Relaxed surfaces of GaTaO4 (C2/m)

Miller indices refer to the conventional cell with roughly a = 12.4 Å, b = 3.8 Å, c = 6.6 Å, beta = 107.7°. A slab's termination, or an adsorbate's site, needn't be the most stable one. Unless it was free, the lattice is the bulk crystal's, which may come from another functional.

A (001) slab (4 Ga, 16 O and 4 Ta atoms), relaxed in r2SCAN:
24
Lattice="3.8016 0 0 -1.9008 6.2485 0 0 0 25.7932" pbc="T T F"
O 0 0.089 7.413
O 0 3.913 7.534
O 1.901 2.294 7.682
Ga 1.901 4.491 7.814
Ta 0 1.847 8.037
O 1.901 4.54 9.677
O 0 1.713 9.831
Ta 1.901 4.39 11.473
O 0 3.928 11.647
Ga 0 1.824 11.711
O 1.901 2.298 11.975
O 1.901 6.195 12.06
O 1.901 4.282 13.733
O 0 1.931 13.818
O 1.901 0.301 14.146
Ga 1.901 2.405 14.082
Ta 1.901 6.087 14.32
O 1.901 2.516 15.962
O 1.901 5.937 16.117
Ta 1.901 2.381 17.756
Ga 1.901 5.986 17.979
O 0 1.935 18.111
O 1.901 0.315 18.259
O 1.901 4.14 18.38

A (40-1) slab (8 Ga, 32 O and 8 Ta atoms), relaxed in r2SCAN:
48
Lattice="3.8016 0 0 1.9008 12.7378 0 0 0 26.2864" pbc="T T F"
O 3.802 2.382 7.429
O 1.901 4.431 7.389
Ta 3.802 4.455 7.923
O 3.802 6.295 8.24
O 1.901 8.647 8.183
O 1.901 12.312 8.388
Ga 3.802 8.099 8.643
Ga 1.901 10.477 8.675
Ta 3.802 1.349 8.933
O 3.802 10.222 8.992
O 1.901 1.418 9.485
O 3.802 3.706 9.606
O 3.802 8.106 10.561
O 1.901 10.241 10.673
O 3.802 1.55 11.133
Ta 3.802 10.308 11.141
Ga 3.802 3.595 11.492
O 3.802 12.074 11.513
Ga 1.901 1.211 11.56
O 3.802 5.453 11.76
O 1.901 3.261 11.907
Ta 3.802 7.193 12.23
O 1.901 7.297 12.706
O 3.802 9.389 12.782
O 1.901 1.181 13.505
O 3.802 3.274 13.58
Ta 1.901 3.377 14.057
O 3.802 7.31 14.379
O 1.901 5.118 14.527
Ga 3.802 9.36 14.727
Ga 1.901 6.976 14.794
O 3.802 11.235 14.773
Ta 1.901 0.263 15.145
O 1.901 9.02 15.153
O 3.802 0.329 15.613
O 1.901 2.464 15.726
O 1.901 6.864 16.681
O 3.802 9.152 16.802
O 1.901 0.348 17.294
Ta 1.901 9.221 17.353
Ga 3.802 0.093 17.611
Ga 1.901 2.472 17.643
O 1.901 10.996 17.898
O 1.901 4.275 18.047
O 3.802 1.923 18.104
Ta 1.901 6.115 18.364
O 3.802 6.139 18.897
O 1.901 8.188 18.857

A (010) slab (12 Ga, 48 O and 12 Ta atoms), relaxed in r2SCAN:
72
Lattice="6.5895 0 0 -2.7592 11.8955 0 0 0 24.404" pbc="T T F"
O 4.292 0.698 7.127
O -0.462 11.197 7.127
O 0.473 1.589 7.182
O 3.357 10.306 7.182
O -0.692 4.059 7.397
O 4.522 7.836 7.397
Ga 5.312 2.278 7.543
Ga -1.482 9.618 7.543
Ta 2.216 1.232 7.625
O 3.247 2.875 7.624
O 0.584 9.02 7.624
Ta 1.614 10.664 7.625
Ta -0.346 4.631 9.136
Ta 4.177 7.265 9.136
O 4.137 5.314 9.226
O -0.307 6.581 9.226
Ga 3.194 3.729 9.349
O 1.432 4.233 9.298
O 2.398 7.663 9.298
Ga 0.636 8.166 9.349
O 2.229 1.126 9.434
O 5.213 2.731 9.391
O -1.383 9.164 9.391
O 1.602 10.77 9.434
O -0.623 4.267 11.132
O 4.454 7.629 11.132
O 3.281 2.994 11.156
O 0.549 8.901 11.156
Ga 5.29 2.334 11.269
Ga -1.46 9.562 11.269
Ta 2.168 1.202 11.446
O 0.413 1.617 11.433
O 3.418 10.278 11.433
Ta 1.662 10.694 11.446
O 4.366 0.685 11.492
O -0.536 11.21 11.492
O 4.139 5.263 12.912
O -0.308 6.633 12.912
O 1.503 4.33 12.971
Ta -0.253 4.746 12.958
Ta 4.083 7.149 12.958
O 2.328 7.565 12.971
Ga 3.215 3.614 13.135
Ga 0.615 8.282 13.135
O 5.224 2.953 13.248
O -1.393 8.942 13.248
O 2.538 1.681 13.272
O 1.292 10.214 13.272
O 3.291 3.216 15.013
O -0.314 4.822 14.97
O 4.144 7.074 14.97
O 0.539 8.679 15.013
O 0.483 1.715 15.106
Ga 5.311 2.219 15.054
Ga -1.481 9.677 15.054
O 3.347 10.18 15.106
O 4.367 0.634 15.178
O -0.537 11.262 15.178
Ta 2.261 1.317 15.268
Ta 1.569 10.579 15.268
O 5.258 3.073 16.78
Ta -0.301 4.716 16.779
Ta 4.131 7.179 16.779
O -1.428 8.823 16.78
Ga 3.193 3.67 16.861
Ga 0.638 8.226 16.861
O 2.607 1.888 17.007
O 1.223 10.007 17.007
O 1.442 4.358 17.222
O 2.388 7.537 17.222
O 4.213 5.249 17.277
O -0.382 6.646 17.277

A (001) slab (6 Ga, 24 O and 6 Ta atoms), relaxed in r2SCAN with the first 16 atoms held:
36
Lattice="3.8016 0 0 -1.9008 6.2485 0 0 0 32.0655" pbc="T T F"
O 1.901 2.313 11.983
O 1.901 6.188 12.071
O 1.901 4.29 13.722
O 0 1.916 13.81
Ga 1.901 2.409 14.076
O 1.901 0.293 14.162
Ta 1.901 6.085 14.325
O 1.901 2.536 15.944
O 1.901 5.922 16.122
Ta 1.901 2.373 17.74
O 0 1.916 17.904
Ga 1.901 6.048 17.99
O 1.901 0.293 18.255
O 1.901 4.168 18.343
O 1.901 2.27 19.995
O 1.901 6.145 20.083
O 0 0.093 7.414
O 0 3.914 7.533
O 1.901 2.294 7.687
Ga 1.901 4.494 7.812
Ta 0 1.849 8.042
O 1.901 4.545 9.672
O 0 1.708 9.837
Ta 1.901 4.391 11.469
O 0 3.927 11.641
Ga 0 1.823 11.715
Ga 1.901 0.386 20.35
O 0 4.531 20.425
Ta 1.901 4.066 20.596
O 1.901 0.501 22.228
O 1.901 3.912 22.394
Ta 1.901 0.36 24.023
Ga 1.901 3.964 24.253
O 1.901 6.164 24.379
O 0 4.544 24.532
O 1.901 2.117 24.652
